Relaxed structures from a DFT study of the aqueous cleavage of the Si-H bond of SiH(SiH3)2-H (a cluster model of silicon) by water; 2 further explicit waters

They can include metastable forms and fragments. Learned potentials proposed many of the starting structures.

The reactants' complex (14 H, 3 O and 3 Si atoms, singlet), relaxed in B3LYP-D4 in a continuum of water:
20
pbc="F F F"
Si -0.103 -1.996 1.563
Si 0.31 -1.488 -0.692
Si 2.282 -0.228 -0.883
H -0.83 -0.737 -1.28
O -0.767 1.973 0.814
O -2.96 0.289 0.987
O -0.354 2.358 -1.89
H -1.4 -2.701 1.739
H 0.981 -2.88 2.069
H -0.114 -0.759 2.386
H 0.466 -2.757 -1.457
H 2.509 0.218 -2.283
H 2.212 0.973 -0.01
H 3.448 -1.048 -0.456
H 0.03 1.584 1.204
H -0.553 2.091 -0.142
H -3.038 0.034 1.918
H -2.164 0.869 0.954
H -0.487 1.544 -2.4
H 0.532 2.662 -2.142

The products' complex (14 H, 3 O and 3 Si atoms, singlet), relaxed in B3LYP-D4 in a continuum of water:
20
pbc="F F F"
Si -0.92 -2.278 0.598
Si 0.8 -0.827 1.299
Si 2.288 -0.456 -0.491
H 1.008 2.789 -0.019
O -1.817 1.726 0.609
O -1.371 0.99 -2.003
O 0.201 0.581 1.944
H -0.343 -3.6 0.232
H -1.622 -1.736 -0.597
H -1.929 -2.485 1.672
H 1.564 -1.488 2.393
H 3.374 0.491 -0.119
H 2.911 -1.75 -0.889
H 1.583 0.095 -1.68
H -2.663 1.334 0.872
H -0.548 1.025 1.459
H -0.412 1.033 -2.147
H -1.697 1.468 -0.339
H 1.172 3.046 -0.716
H -1.58 0.044 -2.076
